Relaxed structures from a DFT study of interstitial Cu at the Lomer edge dislocation in Si (Fd-3m)

They can include metastable forms and reference structures, such as a clean host or a free molecule. Learned potentials proposed many of the starting structures, and made any amorphous part.

The defect in the dipole's cell (CuSi560, net moment 1 μB), relaxed in r2SCAN:
561
Lattice="19.118 -19.3038 -1.9265 19.1181 19.3038 1.9234 0 0 15.3992" pbc="T T T"
Si 19.203 -17.248 -0.003
Si 21.219 -15.865 -0.003
Si 17.396 -15.838 -0.004
Si 15.891 -11.686 0.002
Si 19.629 -11.739 -0.002
Si 23.471 -11.731 -0.004
Si 12.125 -11.56 0.002
Si 25.451 -10.366 -0.005
Si 10.194 -10.294 0.002
Si 14.049 -10.297 0.001
Si 17.781 -10.323 0
Si 21.552 -10.345 -0.003
Si 8.275 -6.473 0.001
Si 12.116 -6.473 0
Si 15.826 -6.311 0
Si 19.529 -6.195 -0.002
Si 23.396 -6.165 -0.004
Si 27.352 -6.03 -0.006
Si 31.275 -6.03 -0.005
Si 10.195 -5.238 0
Si 6.492 -5.023 0
Si 13.899 -5.024 0
Si 17.578 -4.816 -0.002
Si 21.393 -4.806 -0.002
Si 25.288 -4.74 -0.007
Si 33.339 -4.739 -0.003
Si 29.313 -4.561 -0.002
Si 9.005 -1.244 -0.001
Si 11.387 -1.244 0
Si 5.414 -0.765 0
Si 14.976 -0.764 -0.002
Si 1.544 -0.709 0
Si 18.845 -0.709 -0.001
Si 22.714 -0.668 -0.003
Si 35.909 -0.667 -0.004
Si 26.648 -0.547 -0.005
Si 31.97 -0.549 -0.004
Si 18.859 -18.592 1.923
Si 17.582 -14.485 1.923
Si 21.397 -14.495 1.922
Si 19.533 -13.106 1.923
Si 23.398 -13.133 1.921
Si 15.821 -13.001 1.925
Si 10.195 -9.013 1.926
Si 14.05 -9.011 1.925
Si 17.782 -8.986 1.924
Si 21.552 -8.954 1.922
Si 25.451 -8.93 1.92
Si 29.314 -8.922 1.919
Si 8.263 -7.748 1.926
Si 12.126 -7.748 1.925
Si 15.893 -7.624 1.925
Si 19.627 -7.563 1.923
Si 23.471 -7.568 1.92
Si 27.379 -7.479 1.917
Si 10.196 -3.992 1.925
Si 6.586 -3.722 1.925
Si 13.806 -3.722 1.924
Si 17.388 -3.46 1.923
Si 21.212 -3.435 1.923
Si 25.154 -3.341 1.917
Si 33.473 -3.341 1.921
Si 29.316 -3.086 1.936
Si 8.507 -2.477 1.924
Si 11.884 -2.478 1.925
Si 4.99 -2.098 1.925
Si 15.402 -2.097 1.924
Si 19.196 -2.052 1.923
Si 23.052 -2.02 1.922
Si 35.577 -2.02 1.922
Si 27.048 -1.892 1.919
Si 31.576 -1.896 1.921
Si 7.942 1.897 1.923
Si 12.448 1.897 1.923
Si 3.942 2.023 1.924
Si 16.445 2.024 1.923
Si 20.298 2.058 1.922
Si 24.077 2.115 1.914
Si 34.532 2.101 1.918
Si 30.981 2.441 1.935
Si 27.623 2.471 1.896
Si 10.195 3.113 1.923
Si 6.047 3.345 1.923
Si 14.341 3.346 1.923
Si 18.285 3.44 1.922
Si 22.099 3.474 1.921
Si 25.695 3.715 1.928
Si 32.908 3.697 1.935
Si 29.314 3.981 1.933
Si 8.259 7.487 1.922
Si 12.131 7.487 1.922
Si 16.036 7.572 1.922
Si 19.875 7.568 1.923
Si 23.612 7.623 1.925
Si 27.381 7.745 1.926
Si 10.195 8.931 1.921
Si 14.058 8.937 1.921
Si 17.953 8.96 1.923
Si 21.723 8.985 1.924
Si 25.457 9.009 1.925
Si 23.683 12.994 1.924
Si 16.113 13.139 1.924
Si 19.978 13.109 1.924
Si 18.115 14.498 1.924
Si 21.931 14.488 1.924
Si 19.203 -17.248 3.849
Si 21.219 -15.865 3.848
Si 17.395 -15.839 3.849
Si 15.891 -11.686 3.849
Si 19.629 -11.739 3.848
Si 23.471 -11.73 3.846
Si 25.451 -10.365 3.846
Si 14.049 -10.296 3.85
Si 17.781 -10.323 3.849
Si 21.553 -10.345 3.847
Si 15.826 -6.311 3.849
Si 19.531 -6.195 3.848
Si 23.396 -6.166 3.845
Si 27.357 -6.036 3.843
Si 31.283 -6.041 3.842
Si 13.899 -5.023 3.85
Si 17.578 -4.816 3.848
Si 21.395 -4.806 3.847
Si 25.291 -4.741 3.838
Si 33.346 -4.741 3.845
Si 29.326 -4.581 3.829
Si 9.005 -1.244 3.849
Si 11.387 -1.245 3.85
Si 5.416 -0.765 3.85
Si 14.975 -0.764 3.848
Si 1.549 -0.709 3.85
Si 18.841 -0.709 3.849
Si 22.696 -0.673 3.846
Si 35.921 -0.669 3.845
Si 31.995 -0.553 3.846
Si 26.569 -0.541 3.833
Si 7.55 0.546 3.849
Si 12.841 0.547 3.849
Si 3.61 0.669 3.849
Si 16.779 0.672 3.848
Si 20.645 0.717 3.848
Si 34.125 0.776 3.844
Si 10.195 4.575 3.848
Si 6.172 4.743 3.848
Si 14.216 4.743 3.848
Si 18.108 4.81 3.849
Si 21.918 4.824 3.849
Si 8.234 6.039 3.847
Si 12.155 6.04 3.847
Si 16.107 6.171 3.848
Si 19.968 6.203 3.849
Si 23.677 6.31 3.849
Si 17.956 10.349 3.848
Si 21.725 10.321 3.849
Si 25.458 10.293 3.85
Si 14.06 10.371 3.845
Si 16.039 11.736 3.847
Si 19.88 11.742 3.849
Si 23.615 11.681 3.849
Si 12.135 11.822 3.842
Si 22.122 15.844 3.849
Si 18.298 15.868 3.849
Si 20.314 17.252 3.848
Si 12.125 -11.56 3.851
Si 10.194 -10.294 3.851
Si 8.275 -6.473 3.851
Si 12.116 -6.473 3.85
Si 10.196 -5.238 3.85
Si 6.493 -5.023 3.85
Si 24.46 0.809 3.851
Si 30.484 1.198 3.883
Si 28.059 1.268 3.864
Si 25.606 5.022 3.85
Si 33.01 5.013 3.85
Si 29.309 5.234 3.853
Si 27.39 6.47 3.851
Si 31.231 6.467 3.85
Cu 28.974 -0.966 4.452
Si 29.362 -3.064 5.707
Si 18.855 -18.592 5.774
Si 17.582 -14.485 5.774
Si 21.397 -14.494 5.773
Si 19.533 -13.106 5.773
Si 23.398 -13.133 5.771
Si 15.822 -13 5.773
Si 10.195 -9.013 5.776
Si 14.05 -9.012 5.775
Si 17.782 -8.986 5.773
Si 21.552 -8.954 5.772
Si 25.452 -8.929 5.771
Si 29.314 -8.921 5.77
Si 8.263 -7.748 5.776
Si 12.126 -7.748 5.775
Si 15.893 -7.624 5.774
Si 19.627 -7.563 5.772
Si 23.471 -7.567 5.771
Si 27.379 -7.477 5.769
Si 10.196 -3.993 5.775
Si 6.588 -3.723 5.775
Si 13.806 -3.722 5.775
Si 17.388 -3.46 5.773
Si 21.21 -3.436 5.773
Si 33.503 -3.352 5.775
Si 25.146 -3.349 5.762
Si 8.508 -2.477 5.774
Si 11.885 -2.478 5.775
Si 4.992 -2.098 5.775
Si 15.402 -2.097 5.773
Si 19.195 -2.052 5.775
Si 23.051 -2.019 5.766
Si 35.591 -2.019 5.77
Si 27.007 -1.861 5.788
Si 31.626 -1.892 5.776
Si 7.942 1.897 5.774
Si 12.448 1.896 5.774
Si 3.942 2.023 5.774
Si 16.445 2.024 5.774
Si 20.297 2.057 5.775
Si 24.075 2.12 5.787
Si 34.531 2.102 5.773
Si 27.608 2.486 5.806
Si 30.988 2.461 5.792
Si 10.195 3.113 5.773
Si 6.047 3.345 5.773
Si 14.341 3.346 5.774
Si 18.284 3.441 5.775
Si 22.097 3.475 5.778
Si 25.686 3.73 5.781
Si 32.916 3.708 5.772
Si 29.309 3.987 5.777
Si 8.259 7.487 5.772
Si 12.131 7.487 5.773
Si 16.035 7.573 5.774
Si 19.875 7.568 5.775
Si 23.612 7.623 5.774
Si 27.38 7.746 5.776
Si 10.195 8.932 5.772
Si 14.057 8.939 5.773
Si 17.953 8.96 5.774
Si 21.723 8.985 5.774
Si 25.456 9.009 5.775
Si 23.684 12.993 5.774
Si 16.117 13.136 5.772
Si 19.98 13.109 5.774
Si 18.118 14.498 5.773
Si 21.932 14.488 5.774
Si 19.203 -17.248 7.699
Si 21.219 -15.865 7.697
Si 17.395 -15.84 7.699
Si 15.891 -11.685 7.699
Si 19.63 -11.739 7.698
Si 23.471 -11.73 7.696
Si 12.126 -11.56 7.701
Si 25.451 -10.365 7.695
Si 10.194 -10.294 7.701
Si 14.049 -10.296 7.7
Si 17.781 -10.323 7.698
Si 21.553 -10.344 7.697
Si 8.276 -6.474 7.701
Si 12.116 -6.474 7.7
Si 15.826 -6.312 7.7
Si 19.529 -6.196 7.698
Si 23.397 -6.163 7.694
Si 27.356 -6.02 7.686
Si 31.275 -6.021 7.689
Si 10.196 -5.239 7.7
Si 6.493 -5.024 7.7
Si 13.899 -5.024 7.7
Si 17.577 -4.817 7.698
Si 21.393 -4.805 7.697
Si 25.29 -4.737 7.694
Si 33.346 -4.741 7.7
Si 29.315 -4.537 7.681
Si 9.005 -1.244 7.699
Si 11.387 -1.244 7.7
Si 5.415 -0.765 7.7
Si 14.976 -0.764 7.698
Si 1.546 -0.708 7.7
Si 18.844 -0.709 7.699
Si 22.714 -0.668 7.696
Si 35.911 -0.666 7.698
Si 26.631 -0.529 7.714
Si 31.978 -0.542 7.703
Si 7.549 0.546 7.699
Si 12.842 0.546 7.699
Si 3.608 0.67 7.7
Si 16.782 0.672 7.699
Si 20.652 0.713 7.698
Si 24.504 0.786 7.707
Si 34.108 0.772 7.699
Si 28.116 1.235 7.712
Si 30.499 1.229 7.714
Si 10.195 4.575 7.698
Si 6.172 4.743 7.698
Si 14.216 4.744 7.699
Si 18.106 4.811 7.7
Si 21.916 4.825 7.705
Si 25.602 5.028 7.706
Si 33.011 5.014 7.697
Si 29.311 5.236 7.702
Si 8.234 6.039 7.697
Si 12.155 6.04 7.698
Si 16.107 6.172 7.699
Si 19.968 6.203 7.701
Si 23.674 6.314 7.702
Si 27.39 6.471 7.701
Si 31.232 6.469 7.699
Si 21.725 10.321 7.699
Si 25.458 10.293 7.7
Si 14.059 10.374 7.699
Si 17.956 10.35 7.699
Si 16.039 11.737 7.699
Si 19.881 11.742 7.699
Si 23.615 11.681 7.699
Si 12.133 11.826 7.697
Si 22.126 15.843 7.699
Si 18.308 15.867 7.699
Si 20.32 17.252 7.699
Si 18.853 -18.592 9.623
Si 17.582 -14.484 9.624
Si 21.398 -14.494 9.622
Si 19.534 -13.106 9.623
Si 23.398 -13.133 9.621
Si 15.825 -12.996 9.625
Si 10.195 -9.015 9.627
Si 14.049 -9.013 9.626
Si 17.781 -8.988 9.625
Si 21.552 -8.953 9.621
Si 25.453 -8.926 9.617
Si 29.314 -8.917 9.618
Si 8.264 -7.749 9.626
Si 12.126 -7.749 9.626
Si 15.893 -7.625 9.625
Si 19.625 -7.564 9.623
Si 23.47 -7.566 9.619
Si 27.38 -7.47 9.613
Si 10.195 -3.993 9.625
Si 6.586 -3.722 9.625
Si 13.806 -3.722 9.624
Si 17.388 -3.46 9.623
Si 21.212 -3.435 9.622
Si 25.159 -3.339 9.618
Si 33.468 -3.341 9.622
Si 29.312 -3.094 9.619
Si 8.507 -2.477 9.624
Si 11.884 -2.478 9.625
Si 4.989 -2.098 9.625
Si 15.402 -2.098 9.623
Si 19.196 -2.052 9.623
Si 23.053 -2.02 9.621
Si 35.574 -2.019 9.622
Si 27.051 -1.891 9.623
Si 31.573 -1.894 9.623
Si 7.942 1.897 9.624
Si 12.448 1.897 9.623
Si 3.942 2.023 9.624
Si 16.446 2.025 9.624
Si 20.301 2.057 9.623
Si 24.086 2.11 9.632
Si 34.528 2.102 9.624
Si 27.619 2.479 9.63
Si 30.999 2.473 9.632
Si 10.195 3.113 9.623
Si 6.047 3.345 9.623
Si 14.342 3.346 9.624
Si 18.287 3.44 9.623
Si 22.104 3.47 9.63
Si 25.695 3.721 9.627
Si 32.922 3.717 9.625
Si 29.312 3.989 9.626
Si 8.259 7.488 9.622
Si 12.13 7.488 9.623
Si 16.035 7.574 9.624
Si 19.874 7.569 9.626
Si 23.611 7.625 9.627
Si 27.381 7.745 9.626
Si 10.195 8.933 9.621
Si 14.057 8.939 9.623
Si 17.952 8.961 9.625
Si 21.722 8.987 9.625
Si 25.457 9.009 9.625
Si 23.684 12.993 9.625
Si 16.117 13.136 9.625
Si 19.981 13.108 9.625
Si 18.118 14.498 9.624
Si 21.933 14.487 9.624
Si 19.202 -17.249 11.548
Si 21.219 -15.865 11.547
Si 17.393 -15.841 11.547
Si 19.63 -11.738 11.547
Si 23.472 -11.729 11.545
Si 25.452 -10.363 11.543
Si 21.553 -10.344 11.546
Si 12.116 -6.473 11.55
Si 15.826 -6.312 11.549
Si 19.529 -6.196 11.547
Si 23.395 -6.165 11.545
Si 27.351 -6.03 11.542
Si 31.274 -6.03 11.543
Si 10.195 -5.238 11.55
Si 6.492 -5.023 11.55
Si 13.899 -5.024 11.549
Si 17.577 -4.816 11.548
Si 21.393 -4.806 11.547
Si 25.287 -4.738 11.543
Si 33.339 -4.739 11.546
Si 29.312 -4.567 11.539
Si 9.005 -1.244 11.549
Si 11.387 -1.244 11.549
Si 5.414 -0.765 11.55
Si 14.977 -0.764 11.548
Si 1.544 -0.709 11.55
Si 18.845 -0.709 11.548
Si 22.715 -0.668 11.547
Si 35.908 -0.667 11.547
Si 26.654 -0.543 11.549
Si 31.967 -0.544 11.548
Si 7.548 0.546 11.549
Si 12.842 0.546 11.548
Si 3.607 0.669 11.549
Si 16.782 0.671 11.548
Si 20.653 0.713 11.547
Si 34.101 0.767 11.547
Si 28.118 1.24 11.55
Si 10.195 4.575 11.548
Si 6.172 4.744 11.548
Si 14.216 4.744 11.548
Si 18.108 4.81 11.548
Si 8.234 6.04 11.547
Si 12.155 6.04 11.547
Si 16.108 6.171 11.548
Si 31.233 6.469 11.55
Si 14.056 10.376 11.546
Si 17.955 10.35 11.55
Si 16.039 11.736 11.549
Si 19.88 11.742 11.55
Si 23.616 11.68 11.55
Si 12.131 11.832 11.541
Si 22.121 15.844 11.549
Si 18.296 15.869 11.549
Si 20.313 17.252 11.548
Si 15.889 -11.688 11.554
Si 12.125 -11.562 11.553
Si 10.195 -10.295 11.552
Si 14.049 -10.297 11.551
Si 17.78 -10.324 11.551
Si 8.275 -6.473 11.551
Si 24.519 0.77 11.55
Si 30.501 1.238 11.555
Si 21.918 4.824 11.552
Si 25.606 5.024 11.552
Si 33.015 5.019 11.55
Si 29.312 5.236 11.552
Si 19.969 6.203 11.55
Si 23.677 6.311 11.55
Si 27.391 6.47 11.551
Si 21.725 10.321 11.55
Si 25.459 10.292 11.551
Si 18.853 -18.592 13.472
Si 17.583 -14.484 13.471
Si 21.397 -14.494 13.471
Si 19.534 -13.105 13.471
Si 23.398 -13.133 13.47
Si 15.819 -13.004 13.48
Si 10.195 -9.013 13.476
Si 14.049 -9.012 13.475
Si 17.782 -8.986 13.474
Si 21.552 -8.954 13.471
Si 25.451 -8.929 13.47
Si 29.313 -8.92 13.469
Si 8.263 -7.748 13.476
Si 12.126 -7.748 13.475
Si 15.893 -7.624 13.474
Si 19.626 -7.563 13.472
Si 23.47 -7.567 13.47
Si 27.377 -7.476 13.469
Si 10.195 -3.992 13.474
Si 6.585 -3.722 13.475
Si 13.806 -3.722 13.474
Si 17.388 -3.46 13.473
Si 21.212 -3.436 13.472
Si 25.159 -3.342 13.468
Si 33.467 -3.342 13.471
Si 29.312 -3.107 13.466
Si 8.507 -2.477 13.474
Si 11.884 -2.478 13.474
Si 4.989 -2.098 13.475
Si 15.402 -2.098 13.473
Si 19.196 -2.052 13.473
Si 23.053 -2.02 13.471
Si 35.572 -2.02 13.471
Si 27.053 -1.896 13.471
Si 31.57 -1.897 13.47
Si 7.941 1.897 13.473
Si 12.449 1.897 13.473
Si 3.941 2.023 13.474
Si 16.447 2.024 13.473
Si 20.302 2.056 13.473
Si 24.093 2.104 13.474
Si 34.525 2.1 13.471
Si 27.619 2.477 13.47
Si 31.001 2.474 13.478
Si 10.195 3.113 13.472
Si 6.047 3.345 13.473
Si 14.342 3.346 13.473
Si 18.287 3.439 13.473
Si 22.108 3.466 13.473
Si 25.696 3.72 13.476
Si 32.923 3.718 13.476
Si 29.312 3.988 13.476
Si 8.259 7.489 13.471
Si 12.13 7.489 13.472
Si 16.034 7.574 13.472
Si 19.874 7.569 13.474
Si 23.613 7.622 13.476
Si 27.382 7.742 13.478
Si 10.195 8.934 13.47
Si 14.056 8.939 13.471
Si 17.952 8.961 13.474
Si 21.723 8.984 13.475
Si 25.458 9.007 13.476
Si 23.683 12.994 13.474
Si 16.112 13.139 13.473
Si 19.978 13.11 13.474
Si 18.114 14.499 13.473
Si 21.931 14.488 13.474
Si 7.548 0.546 15.398
Si 12.842 0.546 15.398
Si 3.607 0.669 15.399
Si 16.782 0.672 15.397
Si 20.653 0.714 15.397
Si 24.516 0.772 15.398
Si 34.103 0.767 15.395
Si 28.12 1.227 15.383
Si 30.501 1.229 15.395
Si 10.195 4.575 15.397
Si 6.172 4.744 15.397
Si 14.216 4.744 15.397
Si 18.107 4.81 15.397
Si 21.917 4.825 15.395
Si 25.607 5.02 15.402
Si 33.007 5.008 15.409
Si 29.313 5.229 15.404
Si 8.234 6.04 15.396
Si 12.155 6.04 15.396
Si 16.108 6.171 15.396
Si 19.968 6.203 15.397
Si 23.678 6.309 15.401
Si 27.392 6.466 15.404
Si 31.232 6.466 15.402
Si 21.724 10.321 15.399
Si 25.458 10.293 15.4
Si 14.057 10.374 15.396
Si 17.954 10.351 15.398
Si 16.037 11.738 15.398
Si 19.88 11.742 15.398
Si 23.614 11.681 15.399
Si 12.132 11.827 15.395
Si 22.121 15.844 15.398
Si 18.295 15.869 15.398
Si 20.312 17.251 15.398
